Relaxed structures: Im-3m Ta(100) on Fm-3m CaO(100)

1 cell of Ta(100) on 1 of CaO(100), with [010] along [011]; the film is strained by +2.9% and +2.9% in the plane and −3.9% along its normal. The learned potential PET-MAD placed the film on the substrate, for up to three pairs of terminations. DFT then relaxed up to 6 Å on each side of the interface, with the rest of the substrate held and the rest of the film rigid, and the same atoms of each slab alone.

The interface (Ca8O8Ta7), relaxed in r2SCAN+rVV10:
23
Lattice="3.3892 0 0 0 3.3892 0 0 0 43.2" pbc="T T F"
Ca 1.695 1.692 7.53
O 3.389 3.386 7.561
O 1.694 1.694 9.906
Ca 0.001 3.388 9.896
O 0 0 12.287
Ca 1.695 1.695 12.287
Ca 0 0 14.684
O 1.695 1.695 14.684
O 0 0 17.081
Ca 1.695 1.695 17.081
Ca 0 0 19.477
O 1.695 1.695 19.477
O 0.001 0 21.863
Ca 1.695 1.695 21.854
Ca 0.001 0 24.247
O 1.696 1.695 24.268
Ta 1.696 1.695 26.446
Ta 0.002 0 27.811
Ta 1.697 1.695 29.458
Ta 0.003 0.001 31.062
Ta 1.697 1.694 32.673
Ta 3.388 3.387 34.309
Ta 1.692 1.694 35.672

The strained slab of Im-3m Ta(100) alone (Ta7), relaxed in r2SCAN+rVV10:
7
Lattice="3.3892 0 0 0 3.3892 0 0 0 22.4" pbc="T T F"
Ta 1.702 1.698 6.565
Ta 0.008 0.004 7.935
Ta 1.703 1.699 9.558
Ta 0.009 0.004 11.196
Ta 1.703 1.698 12.808
Ta 0.005 0.001 14.443
Ta 1.698 1.697 15.806
